Relaxed structures: Pm-3m LaSn3(110) on P63/mmc Ru(10-11)

2 cells of LaSn3(110) on 5 of Ru(10-11), with [1-1-1] along [4-51-3]; the film is strained by +1.8% and −0.2% in the plane and −0.5% along its normal. The learned potential PET-MAD placed the film on the substrate, for up to three pairs of terminations. DFT then relaxed up to 6 Å on each side of the interface, with the rest of the substrate held and the rest of the film rigid, and the same atoms of each slab alone.

The interface (8 La, 60 Ru and 24 Sn atoms), relaxed in r2SCAN+rVV10:
92
Lattice="-6.7479 -4.8653 0 6.7479 -4.8653 0 0 0 38.4" pbc="T T F"
Ru -5.4 -5.038 7.298
Ru -2.7 -5.038 7.298
Ru -0.001 -5.038 7.298
Ru 2.698 -5.038 7.298
Ru 5.397 -5.038 7.298
Ru -1.35 -7.259 7.583
Ru 1.349 -7.259 7.583
Ru -2.699 -2.393 7.583
Ru 0 -2.393 7.583
Ru 2.699 -2.393 7.583
Ru -0.002 -8.813 9.255
Ru -4.051 -3.947 9.255
Ru -1.352 -3.947 9.255
Ru 1.348 -3.947 9.255
Ru 4.047 -3.947 9.255
Ru -2.7 -6.187 9.559
Ru 0 -6.187 9.559
Ru 2.699 -6.187 9.559
Ru -1.35 -1.321 9.559
Ru 1.349 -1.321 9.559
Ru -1.35 -7.674 11.308
Ru 1.349 -7.674 11.308
Ru -2.7 -2.808 11.308
Ru -0.001 -2.808 11.308
Ru 2.698 -2.808 11.308
Ru -4.049 -5.054 11.645
Ru -1.35 -5.054 11.645
Ru 1.349 -5.054 11.645
Ru 4.048 -5.054 11.645
Ru -0.001 -0.188 11.645
Ru -2.704 -6.555 13.336
Ru 0.003 -6.555 13.336
Ru 2.703 -6.558 13.334
Ru -1.35 -1.687 13.344
Ru 1.345 -1.693 13.334
Ru -5.394 -3.937 13.669
Ru -2.698 -3.937 13.67
Ru -0.002 -3.937 13.67
Ru 2.694 -3.937 13.669
Ru 5.398 -3.937 13.678
Ru -4.048 -5.388 15.371
Ru -1.35 -5.428 15.36
Ru 1.348 -5.388 15.371
Ru 4.043 -5.391 15.378
Ru 0.004 -0.526 15.377
Ru -2.714 -7.665 15.748
Ru 0.014 -7.665 15.748
Ru 2.679 -7.647 15.747
Ru 1.369 -2.782 15.747
Ru -1.35 -2.797 15.751
Ru -2.668 -4.355 17.375
Ru -0.032 -4.355 17.375
Ru -5.382 -4.338 17.442
Ru 2.682 -4.338 17.442
Ru 5.398 -4.327 17.42
Ru -1.35 -6.586 17.69
Ru -4.078 -6.535 17.709
Ru 1.379 -6.535 17.709
Ru 4.069 -6.53 17.694
Ru -0.022 -1.665 17.694
Sn -3.69 -3.249 19.502
Sn 0.99 -3.248 19.502
Sn 0.127 -8.015 19.614
Sn 3.921 -3.15 19.614
Sn -1.349 -5.114 19.905
Sn -1.35 -0.985 20.004
La -4.812 -5.64 21.236
La 2.11 -5.64 21.236
Sn 0.344 -8.037 22.903
Sn -3.115 -3.212 22.948
Sn 3.705 -3.172 22.899
Sn 0.415 -3.211 22.953
Sn -4.722 -5.626 24.491
La -1.351 -5.628 24.492
Sn 2.026 -5.626 24.491
La 5.396 -5.628 24.492
Sn 0.333 -8.059 26.176
Sn -3.043 -3.198 26.172
Sn 0.333 -3.194 26.176
Sn 3.705 -3.198 26.172
La -4.729 -5.628 27.731
Sn -1.352 -5.634 27.743
La 2.019 -5.628 27.731
Sn 5.396 -5.634 27.743
Sn 0.498 -8.062 29.668
Sn -3.216 -3.196 29.66
Sn 0.498 -3.197 29.668
Sn 3.532 -3.196 29.66
La -1.365 -5.628 30.887
La 5.383 -5.628 30.887
Sn -4.742 -5.635 31.245
Sn 2.006 -5.635 31.245

The strained slab of Pm-3m LaSn3(110) alone (8 La and 24 Sn atoms), relaxed in r2SCAN+rVV10:
32
Lattice="-6.7479 -4.8653 0 6.7479 -4.8653 0 0 0 25.6" pbc="T T F"
Sn 0.095 -8.019 6.989
Sn -2.78 -3.153 6.981
Sn 0.095 -3.153 6.987
Sn 3.967 -3.153 6.983
Sn -1.344 -5.585 8.324
Sn 5.404 -5.586 8.324
La -4.718 -5.586 8.601
La 2.03 -5.587 8.601
Sn 0.387 -8.019 10.207
Sn -3.068 -3.154 10.2
Sn 0.387 -3.154 10.207
Sn 3.68 -3.154 10.201
Sn -4.716 -5.586 11.826
La -1.345 -5.588 11.826
Sn 2.032 -5.586 11.826
La 5.403 -5.588 11.826
Sn 0.339 -8.019 13.51
Sn -3.037 -3.157 13.507
Sn 0.339 -3.154 13.51
Sn 3.711 -3.157 13.507
La -4.723 -5.588 15.065
Sn -1.346 -5.593 15.077
La 2.025 -5.588 15.065
Sn 5.402 -5.593 15.077
Sn 0.504 -8.021 17.003
Sn -3.21 -3.155 16.995
Sn 0.504 -3.156 17.003
Sn 3.538 -3.155 16.995
La -1.359 -5.587 18.222
La 5.389 -5.587 18.222
Sn -4.736 -5.595 18.58
Sn 2.012 -5.595 18.58

The interface (8 La, 60 Ru and 24 Sn atoms), relaxed in r2SCAN+rVV10:
92
Lattice="-6.7479 -4.8653 0 6.7479 -4.8653 0 0 0 38.4" pbc="T T F"
Ru -5.4 -5.038 6.922
Ru -2.7 -5.038 6.922
Ru -0.001 -5.038 6.922
Ru 2.698 -5.038 6.922
Ru 5.397 -5.038 6.922
Ru -1.35 -7.259 7.206
Ru 1.349 -7.259 7.206
Ru -2.699 -2.393 7.206
Ru 0 -2.393 7.206
Ru 2.699 -2.393 7.206
Ru -0.002 -8.813 8.878
Ru -4.051 -3.947 8.878
Ru -1.352 -3.947 8.878
Ru 1.348 -3.947 8.878
Ru 4.047 -3.947 8.878
Ru -2.7 -6.187 9.182
Ru 0 -6.187 9.182
Ru 2.699 -6.187 9.182
Ru -1.35 -1.321 9.182
Ru 1.349 -1.321 9.182
Ru -1.35 -7.674 10.932
Ru 1.349 -7.674 10.932
Ru -2.7 -2.808 10.932
Ru -0.001 -2.808 10.932
Ru 2.698 -2.808 10.932
Ru -4.049 -5.054 11.268
Ru -1.35 -5.054 11.268
Ru 1.349 -5.054 11.268
Ru 4.048 -5.054 11.268
Ru -0.001 -0.188 11.268
Ru -2.701 -6.559 12.97
Ru 0.005 -6.559 12.959
Ru 2.703 -6.558 12.959
Ru -1.35 -1.695 12.95
Ru 1.351 -1.695 12.957
Ru -5.395 -3.939 13.297
Ru -2.698 -3.938 13.303
Ru 0.001 -3.942 13.298
Ru 2.699 -3.936 13.301
Ru 5.399 -3.939 13.294
Ru -4.04 -5.39 15.027
Ru -1.347 -5.423 15.024
Ru 1.346 -5.408 15.017
Ru 4.063 -5.407 15.015
Ru 0.001 -0.524 14.997
Ru -1.343 -2.803 15.338
Ru -2.707 -7.672 15.386
Ru 0.008 -7.662 15.372
Ru 2.715 -7.655 15.358
Ru 1.343 -2.798 15.359
Ru -5.407 -4.319 17.045
Ru -2.671 -4.318 17.05
Ru -0.002 -4.338 17.018
Ru 2.723 -4.346 17.045
Ru 5.415 -4.289 17.073
Ru 1.309 -6.569 17.327
Ru 4.12 -6.562 17.308
Ru -4.029 -6.532 17.319
Ru -0.029 -1.665 17.278
Ru -1.344 -6.551 17.35
Sn 1.344 -3.173 19.001
Sn -3.974 -3.105 19.104
Sn 3.957 -4.876 19.412
Sn -2.832 -5.831 19.583
La 0.384 -0.376 20.049
La 0.336 -5.867 20.134
Sn -1.359 -3.145 21.925
Sn 1.85 -3.14 21.888
Sn -1.359 -8.015 21.97
Sn 2.003 -8.004 22.003
Sn 0.228 -5.497 23.412
Sn 0.23 -0.757 23.385
La -3.153 -5.625 23.472
La 3.607 -5.531 23.497
Sn -1.432 -7.997 25.149
Sn 1.94 -8.001 25.145
Sn -1.432 -3.132 25.149
Sn 1.94 -3.136 25.145
La 0.218 -5.567 26.74
La 0.218 -0.702 26.74
Sn -3.131 -5.563 26.79
Sn 3.617 -5.563 26.79
Sn 1.973 -7.996 28.347
Sn 1.973 -3.131 28.347
Sn -1.23 -8.009 28.544
Sn -1.23 -3.144 28.544
La -3.146 -5.56 30.007
La 3.602 -5.56 30.007
Sn 0.263 -5.516 30.51
Sn 0.263 -0.651 30.51
Sn -1.33 -7.968 31.515
Sn -1.33 -3.103 31.515

The strained slab of Pm-3m LaSn3(110) alone (8 La and 24 Sn atoms), relaxed in r2SCAN+rVV10:
32
Lattice="-6.7479 -4.8653 0 6.7479 -4.8653 0 0 0 25.92" pbc="T T F"
Sn 2.304 -7.83 6.643
Sn 2.303 -2.965 6.642
Sn -2.953 -5.339 7.614
Sn 3.796 -5.337 7.611
La 0.388 -5.536 8.083
La 0.387 -0.671 8.084
Sn 2.143 -8.03 9.637
Sn 2.144 -3.165 9.635
Sn -1.247 -8.01 9.783
Sn -1.249 -3.146 9.783
La -3.054 -5.571 11.338
Sn 0.336 -5.571 11.286
La 3.694 -5.57 11.338
Sn 0.336 -0.706 11.286
Sn -1.32 -7.989 12.981
Sn 2.052 -7.993 12.977
Sn -1.32 -3.124 12.981
Sn 2.052 -3.128 12.977
Sn -3.019 -5.555 14.623
La 0.33 -5.559 14.572
Sn 3.729 -5.555 14.623
La 0.33 -0.694 14.572
Sn 2.084 -7.988 16.18
Sn 2.084 -3.123 16.18
Sn -1.118 -8.001 16.377
Sn -1.118 -3.136 16.377
La -3.034 -5.552 17.839
La 3.713 -5.552 17.839
Sn 0.375 -5.508 18.342
Sn 0.375 -0.643 18.342
Sn -1.218 -7.96 19.347
Sn -1.218 -3.095 19.347

The interface (8 La, 60 Ru and 24 Sn atoms), relaxed in r2SCAN+rVV10:
92
Lattice="-6.7479 -4.8653 0 6.7479 -4.8653 0 0 0 38.4" pbc="T T F"
Ru -5.4 -5.038 7.27
Ru -2.7 -5.038 7.27
Ru -0.001 -5.038 7.27
Ru 2.698 -5.038 7.27
Ru 5.397 -5.038 7.27
Ru -1.35 -7.259 7.554
Ru 1.349 -7.259 7.554
Ru -2.699 -2.393 7.554
Ru 0 -2.393 7.554
Ru 2.699 -2.393 7.554
Ru -0.002 -8.813 9.226
Ru -4.051 -3.947 9.226
Ru -1.352 -3.947 9.226
Ru 1.348 -3.947 9.226
Ru 4.047 -3.947 9.226
Ru -2.7 -6.187 9.53
Ru 0 -6.187 9.53
Ru 2.699 -6.187 9.53
Ru -1.35 -1.321 9.53
Ru 1.349 -1.321 9.53
Ru -1.35 -7.674 11.279
Ru 1.349 -7.674 11.279
Ru -2.7 -2.808 11.279
Ru -0.001 -2.808 11.279
Ru 2.698 -2.808 11.279
Ru -4.049 -5.054 11.616
Ru -1.35 -5.054 11.616
Ru 1.349 -5.054 11.616
Ru 4.048 -5.054 11.616
Ru -0.001 -0.188 11.616
Ru -2.701 -6.56 13.301
Ru -0.001 -6.561 13.335
Ru 2.699 -6.563 13.304
Ru -1.341 -1.693 13.3
Ru 1.342 -1.693 13.296
Ru -2.7 -3.941 13.648
Ru 0.002 -3.936 13.642
Ru 2.701 -3.939 13.643
Ru -5.402 -3.941 13.656
Ru 5.401 -3.94 13.653
Ru -1.354 -5.416 15.346
Ru 1.355 -5.421 15.341
Ru 4.041 -5.403 15.341
Ru -4.04 -5.396 15.352
Ru -0.001 -0.533 15.386
Ru -2.662 -7.671 15.723
Ru 2.66 -7.671 15.74
Ru -1.366 -2.772 15.674
Ru 1.365 -2.762 15.67
Ru -0.002 -7.669 15.799
Ru -2.682 -4.325 17.309
Ru 0.009 -4.301 17.259
Ru 2.688 -4.327 17.284
Ru -5.379 -4.362 17.467
Ru 5.373 -4.362 17.453
Ru -4.026 -6.572 17.668
Ru 4.027 -6.562 17.673
Ru -1.385 -6.525 17.744
Ru 1.374 -6.52 17.745
Ru -0.001 -1.74 17.659
Sn -0.051 -8.085 19.565
Sn -0.143 -4.728 19.777
La 3.142 -3.903 19.884
La -3.337 -3.71 19.878
Sn -1.372 -1.206 20.009
Sn 1.406 -1.196 19.989
Sn -1.969 -6.414 21.491
Sn 1.65 -6.407 21.549
La -0.176 -8.945 22.987
Sn -3.566 -4.07 23.133
La -0.192 -4.032 23.08
Sn 3.198 -4.034 23.144
Sn -1.874 -6.48 24.7
Sn 1.501 -6.477 24.704
Sn -1.875 -1.615 24.7
Sn 1.502 -1.611 24.704
Sn -0.18 -8.909 26.384
La -3.557 -4.046 26.385
Sn -0.18 -4.043 26.384
La 3.191 -4.046 26.385
Sn -1.834 -6.474 28.006
Sn 1.472 -6.478 28.005
Sn -1.834 -1.609 28.006
Sn 1.472 -1.613 28.005
La -0.184 -8.905 29.673
La -0.184 -4.04 29.673
Sn -3.557 -4.041 29.833
Sn 3.191 -4.041 29.833
Sn -2.109 -6.479 31.183
Sn 1.743 -6.467 31.185
Sn -2.109 -1.613 31.183
Sn 1.743 -1.601 31.185

The strained slab of Pm-3m LaSn3(110) alone (8 La and 24 Sn atoms), relaxed in r2SCAN+rVV10:
32
Lattice="-6.7479 -4.8653 0 6.7479 -4.8653 0 0 0 25.6" pbc="T T F"
Sn -0.165 -8.945 7.055
Sn -0.165 -4.08 7.055
La -3.54 -4.079 7.343
La 3.208 -4.079 7.343
Sn -1.695 -6.512 8.635
Sn 1.366 -6.512 8.638
Sn -1.695 -1.647 8.635
Sn 1.366 -1.647 8.638
La -0.16 -8.945 10.523
Sn -3.536 -4.079 10.526
La -0.16 -4.079 10.523
Sn 3.212 -4.079 10.526
Sn -1.848 -6.514 12.089
Sn 1.528 -6.51 12.093
Sn -1.848 -1.649 12.089
Sn 1.528 -1.645 12.093
Sn -0.154 -8.942 13.773
La -3.531 -4.079 13.774
Sn -0.154 -4.077 13.773
La 3.217 -4.079 13.774
Sn -1.807 -6.508 15.395
Sn 1.499 -6.512 15.394
Sn -1.807 -1.642 15.395
Sn 1.499 -1.647 15.394
La -0.157 -8.938 17.062
La -0.157 -4.073 17.062
Sn -3.531 -4.074 17.222
Sn 3.217 -4.074 17.222
Sn -2.082 -6.512 18.572
Sn 1.769 -6.5 18.574
Sn -2.082 -1.647 18.572
Sn 1.769 -1.635 18.574
